Relaxed surfaces of GeCu2Se2Te (Cc)

Miller indices refer to the conventional cell with roughly a = 6.9 Å, b = 12.0 Å, c = 7.0 Å, beta = 109.3°. A slab's termination, or an adsorbate's site, needn't be the most stable one. Unless it was free, the lattice is the bulk crystal's, which may come from another functional.

A (001) slab (8 Cu, 4 Ge, 8 Se and 4 Te atoms), relaxed in r2SCAN+rVV10 with the first 12 atoms held:
24
Lattice="6.9007 0 0 3.4504 6.0204 0 0 0 25.0762" pbc="T T F"
Cu 8.131 2.903 10.446
Cu 4.429 5.02 10.427
Ge 4.681 1.135 10.662
Se 6.958 1.009 11.335
Te 6.843 4.934 11.306
Se 3.438 3.049 11.353
Cu 6.743 1 13.723
Cu 3.544 3.118 13.743
Ge 6.995 4.885 13.959
Te 2.256 1.086 14.603
Se 5.751 2.971 14.65
Se 9.272 5.011 14.631
Ge 9.21 4.926 6.781
Cu 5.746 3.226 7.815
Cu 2.073 1.083 7.876
Te 4.552 1.053 8.013
Se 4.427 5.091 8.043
Se 8.028 3.164 8.06
Cu 5.828 2.921 17.079
Cu 9.133 4.994 17.065
Ge 2.366 1.038 17.269
Se 4.667 0.99 17.881
Se 8.081 3.001 17.906
Te 4.58 4.927 18.082

A (110) slab (8 Cu, 4 Ge, 8 Se and 4 Te atoms), relaxed in r2SCAN+rVV10 with the first 10 atoms held:
24
Lattice="6.939 0 0 1.1304 6.8817 0 0 0 25.3519" pbc="T T F"
Cu 6.751 1.14 10.841
Se 2.038 2.014 11.023
Cu 2.153 4.354 11.533
Se 4.355 5.167 11.985
Cu 3.323 0.628 12.486
Se 5.527 1.482 12.866
Cu 5.414 3.754 13.607
Te 0.879 4.609 13.75
Ge 6.569 0.237 14.614
Te 2.198 0.858 14.785
Se 1.943 3.017 7.234
Te 4.369 6.286 7.993
Cu 2.261 4.986 8.419
Ge 3.091 1.909 8.876
Te 5.671 2.521 8.956
Ge 5.569 4.96 9.912
Se 7.82 5.775 10.117
Ge 2.142 3.334 15.754
Se 4.478 3.97 15.835
Cu 4.728 6.23 16.146
Se 5.547 0.417 16.842
Cu 6.063 2.808 17.062
Cu 7.329 5.238 17.486
Se 1.222 3.21 17.97

A (13-1) slab (16 Cu, 8 Ge, 16 Se and 8 Te atoms), relaxed in r2SCAN+rVV10 with the first 24 atoms held:
48
Lattice="8.0549 0 0 -2.1083 10.3937 0 0 0 25.0606" pbc="T T F"
Ge 4.001 6.376 10.402
Cu 1.681 2.779 10.465
Cu -0.364 6.24 10.471
Cu 1.778 9.927 10.494
Ge 6.046 2.758 10.617
Cu 5.806 9.803 10.669
Se 1.87 0.542 11.294
Te 1.742 7.488 11.253
Se 5.897 0.496 11.357
Te 3.787 3.928 11.387
Se -0.15 4.036 11.37
Se 5.859 7.507 11.36
Cu 5.708 0.45 13.743
Ge 2.018 0.586 13.673
Cu 5.645 7.383 13.737
Cu -0.204 4.138 13.765
Cu 3.824 4.013 13.94
Ge 1.955 7.363 13.889
Te -0.24 1.698 14.524
Se 3.877 1.718 14.632
Se 1.807 5.1 14.629
Se 5.834 5.146 14.565
Se 3.814 8.64 14.641
Te -0.303 8.532 14.659
Ge 0.015 1.752 6.71
Ge -0.083 8.581 6.783
Cu 3.663 1.604 7.907
Cu 1.772 5.183 7.923
Cu 5.919 5.298 7.904
Cu 3.752 8.664 7.852
Te 5.858 2.811 7.98
Se 3.823 6.325 7.999
Se 1.748 2.873 8.073
Se -0.161 6.443 8.074
Se 1.713 9.709 8.095
Te 5.924 9.823 8.104
Cu 3.7 1.553 17.032
Ge 5.898 5.264 16.982
Cu 1.723 5.089 17.058
Cu 3.75 8.746 17.067
Ge -0.019 1.595 17.176
Cu -0.23 8.635 17.244
Se 1.758 9.741 17.749
Se -0.204 6.31 17.832
Se 1.865 2.835 17.878
Se 5.786 9.734 17.903
Te 5.806 2.787 17.98
Te 3.772 6.334 18.02

A (010) slab (8 Cu, 4 Ge, 8 Se and 4 Te atoms), relaxed in r2SCAN+rVV10 with the first 8 atoms held:
24
Lattice="6.9007 0 0 2.2733 6.593 0 0 0 24.5333" pbc="T T F"
Cu 4.389 3.449 11.248
Te 6.802 2.569 11.334
Se 4.604 5.837 11.257
Ge 2.327 6.51 11.383
Cu 3.504 0.133 13.15
Se 3.397 2.522 13.219
Se 7.984 5.818 13.297
Cu 1.19 3.429 13.365
Se 4.581 5.696 7.064
Se 6.915 2.533 7.197
Cu 0.512 0.313 7.734
Cu 4.9 3.569 7.86
Cu 3.08 0.001 9.071
Ge 1.191 3.211 9.099
Te 7.882 5.878 9.161
Se 3.445 2.427 9.287
Se 6.877 2.477 15.2
Ge 4.604 3.257 15.178
Te 4.568 5.902 15.207
Cu 6.739 0.057 15.298
Cu 1.289 3.741 16.644
Se 8.077 5.945 17.341
Te 3.421 2.554 17.376
Ge 5.716 6.386 17.647

A (11-1) slab (12 Cu, 6 Ge, 12 Se and 6 Te atoms), relaxed in r2SCAN+rVV10 with the first 12 atoms held:
36
Lattice="6.939 0 0 -2.301 7.7193 0 0 0 28.3131" pbc="T T F"
Te -0.252 6.011 12.244
Se 0.908 2.248 12.347
Cu 4.284 5.333 12.783
Cu 5.621 1.529 12.874
Se 4.396 3.261 13.975
Se 3.314 7.141 14.009
Cu 2.193 2.408 14.355
Ge 1.035 6.617 14.477
Te 1.067 4.27 15.723
Se 2.094 0.467 15.761
Ge 5.438 3.727 16.069
Cu 4.531 7.307 16.063
Te 2.967 3.604 7.078
Se 2.313 6.177 7.141
Cu 0.308 6.315 8.233
Cu 1.165 2.397 8.283
Se 0.91 0.132 8.849
Se -0.348 4.093 8.85
Cu 3.191 6.945 9.205
Ge 4.32 3.546 9.346
Te 4.511 1.172 10.552
Se 3.167 5.085 10.73
Cu 0.941 4.17 10.878
Ge 1.951 0.613 10.96
Te 5.548 1.399 17.359
Se 4.419 5.371 17.45
Cu 2.193 4.772 17.936
Cu 3.159 0.669 18.013
Se 2.013 2.595 18.931
Se 0.842 6.277 19.138
Cu -1.413 5.491 19.562
Ge -0.159 1.915 19.662
Cu 3.733 2.453 20.408
Ge 3.946 0.088 20.773
Te 4.344 7.345 20.896
Se 5.678 3.55 20.965

A (010) slab (16 Cu, 8 Ge, 16 Se and 8 Te atoms), relaxed in r2SCAN+rVV10:
48
Lattice="8.0549 0 0 -0.1261 11.2967 0 0 0 26.5156" pbc="T T F"
Se 1.922 4.357 7.135
Se 6.03 4.177 7.289
Cu 3.949 5.078 7.785
Cu -0.039 5.225 7.9
Ge 1.81 8.776 8.743
Te 0.13 1.412 9.099
Cu 2.2 3.075 9.071
Se 3.988 1.41 9.195
Ge 5.895 2.771 9.177
Te 4.053 7.182 9.173
Se 0.097 7.083 9.306
Cu 6.231 8.237 9.857
Cu 4.154 0.176 11.205
Se 2.028 4.17 11.239
Ge 0.006 0.045 11.337
Cu 0.222 5.744 11.272
Te 2.048 9.832 11.263
Se 5.947 9.981 11.336
Te 6.145 4.27 11.363
Ge 3.881 5.675 11.353
Cu 2.103 2.717 13.134
Cu 6.033 8.393 13.133
Se 4.121 1.439 13.234
Se 0.005 7.093 13.222
Se 0.093 1.439 13.281
Se 4.033 7.093 13.293
Cu 6.13 2.717 13.382
Cu 2.006 8.393 13.383
Ge 4.033 0.045 15.179
Te 2.118 4.27 15.152
Cu 4.249 5.744 15.244
Ge 7.908 5.675 15.162
Se 1.919 9.981 15.18
Cu 0.127 0.176 15.311
Se 6.055 4.17 15.277
Te 6.075 9.832 15.253
Cu 2.203 8.237 16.659
Se 4.124 7.083 17.21
Se 8.015 1.41 17.32
Ge 1.867 2.771 17.338
Te 0.026 7.182 17.342
Te 4.158 1.412 17.416
Cu 6.227 3.075 17.445
Ge 5.838 8.776 17.772
Cu 3.988 5.225 18.615
Cu 7.976 5.078 18.731
Se 2.003 4.177 19.226
Se 5.95 4.357 19.38
